Relaxed surfaces of La3Y2Al3O12 (Ia-3d)

Miller indices refer to the conventional cell with roughly a = 13.0 Å. A slab's termination, or an adsorbate's site, needn't be the most stable one. Unless it was free, the lattice is the bulk crystal's, which may come from another functional.

A (100) slab with Al2La8Y4O22 beyond the crystal's formula (Al56La62O238Y40, net moment 2 μB), relaxed in r2SCAN:
396
Lattice="12.9831 0 0 0 25.9662 0 0 0 32.7902" pbc="T T F"
O 12.011 13.105 7.782
La 3.279 6.324 8.517
La 9.778 12.981 8.476
La 3.23 19.656 8.502
O 3.836 4.131 8.73
O 2.668 21.848 8.726
O 1.808 8.074 8.808
O 9.19 10.718 8.818
O 10.231 15.294 8.833
O 4.739 17.926 8.751
O 12.753 4.511 9.235
O 12.559 17.311 9.245
O 6.734 21.483 9.218
O 6.116 2.09 9.303
O 6.907 8.683 9.258
O 0.368 10.699 9.328
O 6.137 15.262 9.289
O 0.388 23.89 9.298
O 1.817 0.932 9.689
O 8.404 5.562 9.679
O 11.147 7.459 9.719
O 4.593 12.055 9.704
O 1.907 13.919 9.747
O 8.349 18.533 9.688
O 11.085 20.423 9.675
O 4.682 25.047 9.687
Y 0.115 6.619 9.84
Y 0.049 12.84 9.835
Y 6.399 19.37 9.805
La 1.75 3.18 9.891
Al 4.936 3.281 9.877
Al 8.085 9.864 9.906
Al 11.381 16.136 9.892
Al 5.073 16.551 9.899
Al 1.566 22.697 9.872
La 4.751 22.798 9.886
Y 6.599 0.035 10.017
La 8.099 3.22 10.021
Y 6.627 6.616 10.033
Al 1.437 9.442 9.952
La 4.959 9.82 10.012
La 11.239 9.77 10.003
La 1.536 16.151 9.988
La 8.246 16.231 9.992
Y 12.862 19.363 10.02
La 11.386 22.759 10.014
Y 12.883 25.943 10.016
Y 6.361 13.198 10.063
O 4.411 7.163 10.297
O 2.096 18.809 10.274
O 8.604 0.842 10.42
O 2.181 5.734 10.422
O 10.894 12.349 10.439
O 8.53 13.615 10.412
O 4.328 20.23 10.411
O 10.879 25.138 10.419
Al 11.865 3.887 10.621
O 6.031 4.486 10.606
O 12.514 14.983 10.648
O 0.472 21.495 10.604
Al 7.621 22.098 10.61
O 6.941 11.015 10.67
O 12.535 2.251 10.783
O 3.735 15.892 10.844
O 6.948 23.731 10.779
O 2.764 10.155 10.899
O 3.778 2.567 11.034
O 10.179 3.918 11.035
O 0.344 8.515 10.993
O 6.174 17.465 10.951
O 9.306 22.066 11.025
O 2.723 23.41 11.03
O 9.179 9.079 11.083
O 10.29 16.914 11.083
La 3.248 0.002 11.269
La 9.766 6.486 11.292
La 3.153 12.883 11.333
La 9.721 19.492 11.282
Al 9.741 0.006 11.489
Al 3.315 6.458 11.595
Al 9.71 12.982 11.615
Al 3.193 19.499 11.58
O 12.283 5.456 11.714
O 7.202 20.526 11.695
O 5.863 0.521 11.983
O 7.173 7.027 12.033
O 0.694 12.406 11.974
O 5.73 13.566 12.048
O 12.314 18.941 12.019
O 0.633 25.452 11.981
O 7.686 2.834 12.444
O 5.294 9.285 12.419
O 1.199 16.67 12.401
O 11.794 23.136 12.439
O 1.279 3.655 12.48
O 11.7 10.216 12.491
O 7.753 15.74 12.487
O 5.219 22.32 12.468
O 10.465 1.146 12.711
O 4.046 5.315 12.731
O 2.589 7.598 12.73
O 3.912 18.353 12.717
O 2.459 20.643 12.716
O 9.016 24.829 12.709
O 9.001 11.816 12.765
O 10.431 14.152 12.753
Y 3.333 3.192 13.144
Y 3.17 9.707 13.111
La 0.026 14.539 13.097
Y 3.322 16.221 13.062
Y 3.165 22.769 13.137
La 0.086 1.574 13.179
Al 6.553 1.653 13.171
Y 9.781 3.231 13.167
Al 0.088 4.76 13.178
La 6.554 4.889 13.172
La 12.883 8.119 13.224
Al 6.442 8.151 13.207
Y 9.657 9.698 13.184
Al 12.917 11.326 13.159
La 6.439 11.395 13.171
Al 6.547 14.652 13.202
Y 9.806 16.275 13.177
Al 0.051 17.803 13.19
La 6.574 17.857 13.196
La 12.926 21.076 13.158
Al 6.412 21.213 13.161
Y 9.7 22.743 13.158
Al 12.928 24.316 13.167
La 6.408 24.398 13.176
O 3.924 11.775 13.535
O 2.565 14.145 13.494
O 8.983 18.362 13.538
O 2.544 1.154 13.565
O 9.027 5.314 13.575
O 10.479 7.612 13.553
O 10.449 20.655 13.559
O 3.95 24.81 13.564
O 5.403 2.806 13.898
O 11.873 3.644 13.877
O 7.581 9.314 13.918
O 1.09 10.142 13.863
O 5.391 15.838 13.874
O 11.885 16.647 13.899
O 7.606 22.329 13.869
O 1.095 23.159 13.889
O 5.839 19.935 14.237
O 7.229 0.486 14.335
O 0.658 6.036 14.258
O 12.254 12.52 14.319
O 7.216 13.447 14.333
O 0.732 18.991 14.339
O 12.251 25.481 14.333
O 5.762 6.967 14.355
Al 3.246 -0.002 14.729
Al 9.742 6.466 14.729
Al 3.243 12.978 14.683
Al 9.73 19.503 14.711
La 9.738 0.002 14.76
La 3.269 6.474 14.808
La 9.741 12.983 14.824
La 3.216 19.472 14.787
O 9.302 2.549 15.237
O 2.811 3.959 15.223
O 3.673 9.031 15.192
O 2.817 16.915 15.162
O 3.681 22.004 15.215
O 10.174 23.422 15.231
O 10.16 10.424 15.269
O 9.313 15.54 15.258
O 0.49 2.076 15.698
O 6.981 4.422 15.711
O 12.485 8.574 15.738
O 6.001 10.916 15.683
O 0.488 15.043 15.669
O 6.988 17.396 15.717
O 12.492 21.546 15.7
O 6.001 23.891 15.694
O 4.411 0.718 15.904
O 10.913 5.772 15.908
O 8.588 7.2 15.915
O 2.078 12.275 15.868
O 4.413 13.69 15.858
O 10.886 18.77 15.894
O 8.563 20.201 15.894
O 2.08 25.246 15.903
Al 1.656 16.22 16.339
Y 0 0 16.395
Y 6.492 0 16.395
Al 1.652 3.246 16.39
La 4.894 3.224 16.396
Al 8.145 3.248 16.408
La 11.385 3.228 16.405
Y 0.008 6.483 16.396
Y 6.498 6.48 16.414
La 1.591 9.749 16.389
Al 4.835 9.735 16.36
La 8.095 9.742 16.427
Y 0 12.983 16.395
Y 6.492 12.983 16.395
La 4.888 16.225 16.363
Al 8.148 16.231 16.43
La 11.392 16.217 16.402
Y 6.485 19.486 16.376
Y 12.976 19.484 16.394
La 1.598 22.739 16.386
Al 4.838 22.719 16.382
La 8.089 22.742 16.395
Al 11.331 22.721 16.4
Al 11.327 9.746 16.451
O 10.903 0.72 16.888
O 4.42 5.765 16.896
O 2.097 7.196 16.896
O 8.57 12.276 16.932
O 10.905 13.691 16.922
O 4.395 18.767 16.875
O 2.07 20.194 16.882
O 8.572 25.248 16.887
O 6.982 2.075 17.097
O 0.491 4.42 17.09
O 5.996 8.57 17.073
O 12.495 10.923 17.121
O 6.982 15.05 17.107
O 0.498 17.392 17.052
O 6.002 21.545 17.079
O 12.493 23.89 17.092
O 3.67 10.426 17.532
O 2.823 15.542 17.521
O 2.809 2.545 17.559
O 9.302 3.962 17.575
O 10.166 9.051 17.628
O 9.31 16.935 17.598
O 10.172 22.008 17.568
O 3.682 23.417 17.553
La 3.245 -0.002 18.03
La 9.767 6.494 18.003
La 3.242 12.984 17.966
La 9.715 19.492 17.982
Al 9.737 0.002 18.061
Al 3.253 6.463 18.079
Al 9.74 12.988 18.108
Al 3.241 19.5 18.062
O 7.222 18.999 18.435
O 0.732 0.485 18.457
O 12.251 6.975 18.451
O 5.767 12.519 18.457
O 0.729 13.447 18.471
O 12.325 19.93 18.532
O 5.754 25.48 18.455
O 7.145 6.032 18.553
O 11.888 2.807 18.901
O 5.377 3.638 18.922
O 1.098 9.319 18.892
O 7.592 10.128 18.917
O 11.893 15.824 18.927
O 5.402 16.652 18.872
O 1.11 22.322 18.913
O 7.58 23.161 18.893
O 9.034 1.156 19.226
O 2.534 5.311 19.231
O 2.504 18.355 19.238
O 3.956 20.652 19.215
O 10.439 24.812 19.225
O 4 7.604 19.253
O 10.418 11.821 19.296
O 9.06 14.191 19.255
Al 0.055 1.65 19.623
La 6.575 1.569 19.614
Y 3.283 3.224 19.632
Al 6.572 4.753 19.629
La 0.057 4.89 19.632
La 6.409 8.109 19.594
Al 12.932 8.163 19.6
Y 3.177 9.691 19.613
Al 6.436 11.315 19.588
Al 0.066 14.641 19.631
La 6.544 14.571 19.619
Y 3.326 16.269 19.607
La 0.1 17.847 19.566
Al 6.541 17.815 19.583
La 6.429 21.078 19.618
Al 12.895 21.206 19.613
Y 3.203 22.735 19.624
Y 9.65 22.774 19.647
Al 6.43 24.313 19.619
La 12.897 24.392 19.611
Y 9.818 3.197 19.653
Y 9.662 9.745 19.728
La 12.957 11.427 19.693
Y 9.813 16.26 19.679
O 2.552 11.814 20.038
O 3.982 14.151 20.025
O 3.967 1.137 20.082
O 10.524 5.323 20.074
O 9.071 7.613 20.073
O 10.395 18.369 20.061
O 8.938 20.652 20.06
O 2.518 24.82 20.079
O 7.764 3.646 20.323
O 5.23 10.226 20.303
O 1.283 15.751 20.3
O 11.704 22.312 20.311
O 5.297 23.132 20.346
O 1.189 2.83 20.351
O 11.784 9.296 20.39
O 7.689 16.681 20.371
O 7.253 12.401 20.742
O 12.35 0.514 20.809
O 0.669 7.025 20.771
O 12.29 13.56 20.816
O 5.811 18.939 20.758
O 7.12 25.445 20.807
O 5.781 5.44 21.095
O 0.7 20.51 21.076
Al 9.791 6.467 21.21
Al 3.273 12.984 21.175
Al 9.668 19.509 21.195
Al 3.242 25.961 21.302
La 9.735 -0.002 21.521
La 3.262 6.474 21.508
La 9.831 13.083 21.457
La 3.217 19.48 21.498
O 2.693 9.052 21.707
O 3.805 16.888 21.708
O 10.26 2.557 21.76
O 3.677 3.9 21.766
O 6.809 8.502 21.84
O 12.639 17.451 21.798
O 2.804 22.048 21.756
O 9.205 23.399 21.756
O 9.248 10.074 21.946
O 10.219 15.811 21.892
O 6.036 2.236 22.011
O 0.448 23.715 22.008
O 0.469 10.983 22.142
O 6.042 14.951 22.12
Al 5.362 3.869 22.18
O 12.511 4.472 22.186
O 6.952 21.48 22.184
Al 1.118 22.08 22.169
O 2.104 0.828 22.371
O 8.655 5.736 22.379
O 4.453 12.351 22.378
O 2.089 13.617 22.352
O 10.802 20.232 22.368
O 4.38 25.124 22.37
O 10.887 7.157 22.516
O 8.572 18.803 22.493
Y 6.622 12.768 22.727
Y 0.1 0.024 22.774
La 1.597 3.207 22.776
Y 0.121 6.603 22.77
La 4.737 9.736 22.798
La 11.447 9.815 22.803
La 8.024 16.146 22.778
La 1.744 16.197 22.787
Al 11.546 16.524 22.838
Y 6.356 19.35 22.758
La 4.884 22.747 22.77
Y 6.384 25.931 22.773
La 8.232 3.168 22.904
Al 11.417 3.269 22.918
Al 7.91 9.416 22.891
Al 1.602 9.83 22.899
Al 4.898 16.102 22.885
Al 8.047 22.685 22.913
La 11.233 22.786 22.899
Y 6.584 6.596 22.985
O 11.076 12.047 23.044
Y 12.934 13.126 22.955
Y 12.868 19.347 22.951
O 8.301 0.92 23.103
O 1.899 5.543 23.115
O 4.634 7.433 23.102
O 8.39 13.911 23.086
O 1.836 18.507 23.071
O 4.579 20.405 23.111
O 11.166 25.034 23.101
O 12.596 2.076 23.492
O 0.424 8.655 23.545
O 6.846 10.704 23.502
O 12.615 15.267 23.463
O 6.076 17.283 23.532
O 6.868 23.876 23.487
O 6.249 4.484 23.572
O 0.23 21.455 23.555
O 8.244 8.04 24.04
O 2.752 10.672 23.957
O 3.793 15.248 23.973
O 11.175 17.892 23.982
O 10.315 4.119 24.064
O 9.147 21.835 24.06
La 9.753 6.31 24.288
La 3.205 12.985 24.314
La 9.705 19.642 24.273
O 0.972 12.861 25.008

A (100) slab with Al2La10Y4O26 beyond the crystal's formula (Al44La52O194Y32), relaxed in r2SCAN:
322
Lattice="18.3609 0 0 0 18.3609 0 0 0 29.5444" pbc="T T F"
O 5.468 14.441 7.85
La 6.741 15.984 8.367
La 6.89 6.858 8.513
La 16.074 6.904 8.517
La 16.05 16.072 8.504
O 8.071 4.892 8.78
O 18.04 5.716 8.779
O 14.083 8.05 8.785
O 5.726 8.825 8.804
O 17.192 14.089 8.764
O 8.892 14.849 8.832
O 4.855 17.473 8.798
O 14.892 18.056 8.783
O 15.064 2.763 9.245
O 2.746 5.884 9.247
O 11.013 7.881 9.249
O 17.046 11.02 9.24
O 1.799 17.102 9.239
O 7.896 1.828 9.269
O 5.905 11.844 9.349
O 11.944 15.064 9.267
O 11.161 0.669 9.693
O 0.695 2.027 9.71
O 3.87 2.581 9.712
O 11.753 3.868 9.693
O 2.032 9.906 9.688
O 9.831 11.204 9.724
O 13.04 11.755 9.715
O 2.557 13.099 9.688
Y 4.647 13.65 9.728
La 5.665 1.108 9.937
Al 15.041 1.096 9.89
Al 7.905 3.495 9.894
La 17.287 3.465 9.944
La 10.323 5.65 9.936
Al 1.076 5.881 9.888
Al 12.682 7.894 9.893
La 3.434 8.105 9.931
Al 5.882 10.195 9.945
La 14.827 10.321 9.947
La 8.061 12.724 9.916
Al 17.064 12.691 9.879
La 1.131 14.853 9.903
Al 10.281 15.031 9.927
Al 3.47 17.152 9.87
La 12.628 17.288 9.944
Y 0.177 -0.002 10.03
Y 9.11 0.134 10.012
Y 13.781 4.381 10.029
Y 4.37 4.605 10.032
Y 9.39 9.159 10.037
Y 18.357 9.431 10.037
Y 13.566 13.781 10.04
O 15.658 5.628 10.342
O 5.618 6.468 10.346
O 8.163 7.27 10.344
O 16.479 8.171 10.346
O 14.789 15.665 10.342
O 17.323 16.471 10.333
O 6.523 14.765 10.443
O 7.221 17.368 10.387
O 6.29 3.546 10.645
O 12.694 6.281 10.649
O 1.064 7.501 10.633
O 3.532 15.521 10.58
O 16.644 1.082 10.662
O 7.478 10.158 10.717
O 15.46 12.694 10.655
O 10.253 16.639 10.685
O 13.681 0.825 11.037
O 9.255 3.772 11.049
O 0.81 4.537 11.049
O 12.95 9.243 11.047
O 0.062 12.97 11.015
O 3.709 0.104 11.082
O 4.508 9.941 11.066
O 10.029 13.681 11.084
La 2.295 2.283 11.417
La 11.433 2.275 11.382
La 2.416 11.508 11.375
La 11.446 11.498 11.424
Al 6.888 6.872 11.572
Al 16.067 6.898 11.571
Al 6.89 16.075 11.575
Al 16.062 16.065 11.569
O 4.496 12.909 11.919
O 0.865 0.122 12.023
O 9.291 0.875 11.999
O 13.646 3.699 12.02
O 3.691 4.459 12.026
O 10.083 9.309 12.026
O 0.132 10.083 12.032
O 12.889 13.649 12.035
O 6.353 1.151 12.43
O 16.587 3.463 12.414
O 10.314 6.363 12.407
O 3.447 7.394 12.408
O 15.542 10.314 12.417
O 7.438 12.619 12.411
O 1.142 15.543 12.381
O 12.645 16.583 12.419
O 7.218 5.552 12.702
O 17.386 6.561 12.701
O 14.746 7.224 12.7
O 6.551 8.182 12.709
O 16.4 14.745 12.697
O 8.214 15.746 12.729
O 5.562 16.413 12.719
O 15.732 17.386 12.699
La 3.502 14.893 13.023
Y 13.766 0.046 13.149
La 17.239 1.147 13.137
La 5.713 3.44 13.13
La 12.624 5.709 13.128
La 1.148 8.07 13.124
La 8.063 10.341 13.143
Al 5.784 12.617 13.111
La 14.892 12.627 13.143
Y 0.021 13.719 13.127
La 10.321 17.227 13.148
Y 4.541 0.008 13.16
Al 7.981 1.156 13.177
Al 14.967 3.436 13.185
Y 9.183 4.545 13.154
Y 0.043 4.595 13.153
Al 3.426 5.782 13.189
Al 10.339 7.98 13.184
Y 4.592 9.2 13.166
Y 13.717 9.185 13.153
Al 17.165 10.342 13.187
Y 9.22 13.774 13.19
Al 12.612 14.968 13.206
Al 1.159 17.153 13.18
O 11.781 0.968 13.592
O 3.619 1.996 13.616
O 0.958 2.606 13.614
O 11.171 3.629 13.592
O 2.612 10.129 13.602
O 12.802 11.172 13.617
O 10.145 11.782 13.623
O 2.007 12.793 13.565
O 5.774 10.979 13.84
O 14.959 1.796 13.878
O 7.997 2.796 13.876
O 1.79 5.778 13.887
O 11.976 7.989 13.882
O 17.174 11.983 13.877
O 10.978 14.958 13.898
O 2.795 17.171 13.869
O 14.612 4.77 14.317
O 4.762 5.429 14.319
O 9.001 8.326 14.311
O 17.521 9.008 14.321
O 5.429 13.937 14.273
O 13.946 14.604 14.338
O 18.189 17.515 14.321
O 8.343 18.195 14.316
Al 2.29 2.3 14.784
Al 11.48 2.3 14.76
La 6.885 6.875 14.772
La 16.066 6.895 14.772
Al 2.298 11.473 14.751
Al 11.472 11.473 14.794
La 6.885 16.074 14.772
La 16.066 16.058 14.772
O 17.519 4.77 15.228
O 9.009 5.429 15.225
O 4.769 8.326 15.233
O 14.611 9.008 15.224
O 18.185 14.604 15.207
O 13.942 17.515 15.223
O 5.428 18.195 15.228
O 8.342 13.937 15.271
O 2.793 14.958 15.646
O 17.173 1.796 15.667
O 5.773 2.796 15.668
O 11.981 5.778 15.657
O 1.795 7.989 15.663
O 7.997 10.979 15.705
O 14.958 11.983 15.667
O 10.975 17.171 15.675
O 10.151 1.996 15.928
O 12.813 2.606 15.93
O 11.159 10.129 15.942
O 0.969 11.172 15.928
O 3.626 11.782 15.922
O 1.99 0.968 15.952
O 2.6 3.629 15.953
O 11.764 12.793 15.979
Al 1.159 14.968 16.339
Y 0.005 0.046 16.395
Y 9.23 0.008 16.385
La 14.893 1.147 16.407
Al 5.789 1.156 16.368
La 8.058 3.44 16.414
Al 17.164 3.436 16.359
Y 4.587 4.545 16.391
Y 13.728 4.595 16.391
La 1.146 5.709 16.416
Al 10.344 5.782 16.355
Al 3.432 7.98 16.361
La 12.622 8.07 16.42
Y 0.053 9.185 16.392
Y 9.178 9.2 16.378
La 5.708 10.341 16.402
Al 14.966 10.342 16.357
Al 7.987 12.617 16.434
La 17.239 12.627 16.402
Y 13.75 13.719 16.418
Y 4.55 13.774 16.355
La 3.45 17.227 16.396
Al 12.612 17.153 16.365
La 10.269 14.893 16.522
O 6.553 5.552 16.842
O 14.746 6.561 16.844
O 17.386 7.224 16.845
O 7.22 8.182 16.836
O 15.731 14.745 16.848
O 5.557 15.746 16.815
O 8.209 16.413 16.826
O 16.399 17.386 16.845
O 7.418 1.151 17.114
O 15.545 3.463 17.13
O 3.457 6.363 17.137
O 10.323 7.394 17.136
O 16.589 10.314 17.127
O 6.333 12.619 17.134
O 1.126 16.583 17.125
O 12.629 15.543 17.163
O 12.906 0.122 17.521
O 4.48 0.875 17.545
O 0.125 3.699 17.524
O 10.08 4.459 17.518
O 3.688 9.309 17.519
O 13.638 10.083 17.512
O 0.882 13.649 17.509
O 9.275 12.909 17.626
Al 6.883 6.872 17.972
Al 16.064 6.898 17.974
Al 6.881 16.075 17.97
Al 16.069 16.065 17.976
La 11.475 2.283 18.128
La 2.325 11.498 18.121
La 2.337 2.275 18.163
La 11.355 11.508 18.169
O 10.062 0.104 18.463
O 0.09 0.825 18.508
O 4.516 3.772 18.495
O 12.961 4.537 18.496
O 0.821 9.243 18.497
O 9.262 9.941 18.478
O 13.709 12.97 18.53
O 3.742 13.681 18.46
O 6.292 10.158 18.828
O 15.487 1.082 18.883
O 7.481 3.546 18.899
O 1.076 6.281 18.896
O 12.707 7.501 18.911
O 16.672 12.694 18.889
O 3.518 16.639 18.859
O 10.239 15.521 18.964
O 7.248 14.765 19.102
O 16.473 5.628 19.202
O 8.152 6.468 19.198
O 5.608 7.27 19.2
O 15.653 8.171 19.199
O 17.342 15.665 19.202
O 14.809 16.471 19.212
O 6.55 17.368 19.157
Y 13.594 -0.002 19.514
Y 4.661 0.134 19.532
Y 18.351 4.381 19.515
Y 9.401 4.605 19.513
Y 4.381 9.159 19.508
Y 13.774 9.431 19.507
Y 0.205 13.781 19.505
La 8.105 1.108 19.607
La 14.844 3.465 19.6
La 3.447 5.65 19.608
La 10.336 8.105 19.613
Al 7.889 10.195 19.599
La 17.305 10.321 19.597
La 5.71 12.724 19.629
La 12.639 14.853 19.641
Al 3.489 15.031 19.618
La 1.143 17.288 19.601
Al 17.091 1.096 19.654
Al 5.866 3.495 19.651
Al 12.695 5.881 19.656
Al 1.088 7.894 19.651
Al 15.068 12.691 19.665
Al 10.3 17.152 19.675
O 13.076 2.027 19.834
O 9.9 2.581 19.833
O 3.94 11.204 19.82
O 0.731 11.755 19.83
Y 9.124 13.65 19.817
O 2.61 0.669 19.852
O 2.018 3.868 19.851
O 11.739 9.906 19.856
O 11.214 13.099 19.857
O 7.866 11.844 20.196
O 5.875 1.828 20.275
O 17.068 2.763 20.299
O 11.025 5.884 20.298
O 2.758 7.881 20.295
O 15.085 11.02 20.305
O 1.827 15.064 20.278
O 11.972 17.102 20.306
O 8.045 8.825 20.74
O 4.879 14.849 20.712
O 8.916 17.473 20.746
O 5.7 4.892 20.765
O 14.091 5.716 20.766
O 18.049 8.05 20.759
O 14.939 14.089 20.78
O 17.24 18.056 20.761
La 6.88 6.858 21.031
La 16.057 6.904 21.027
La 16.082 16.072 21.041
La 7.03 15.984 21.178
O 8.302 14.441 21.695
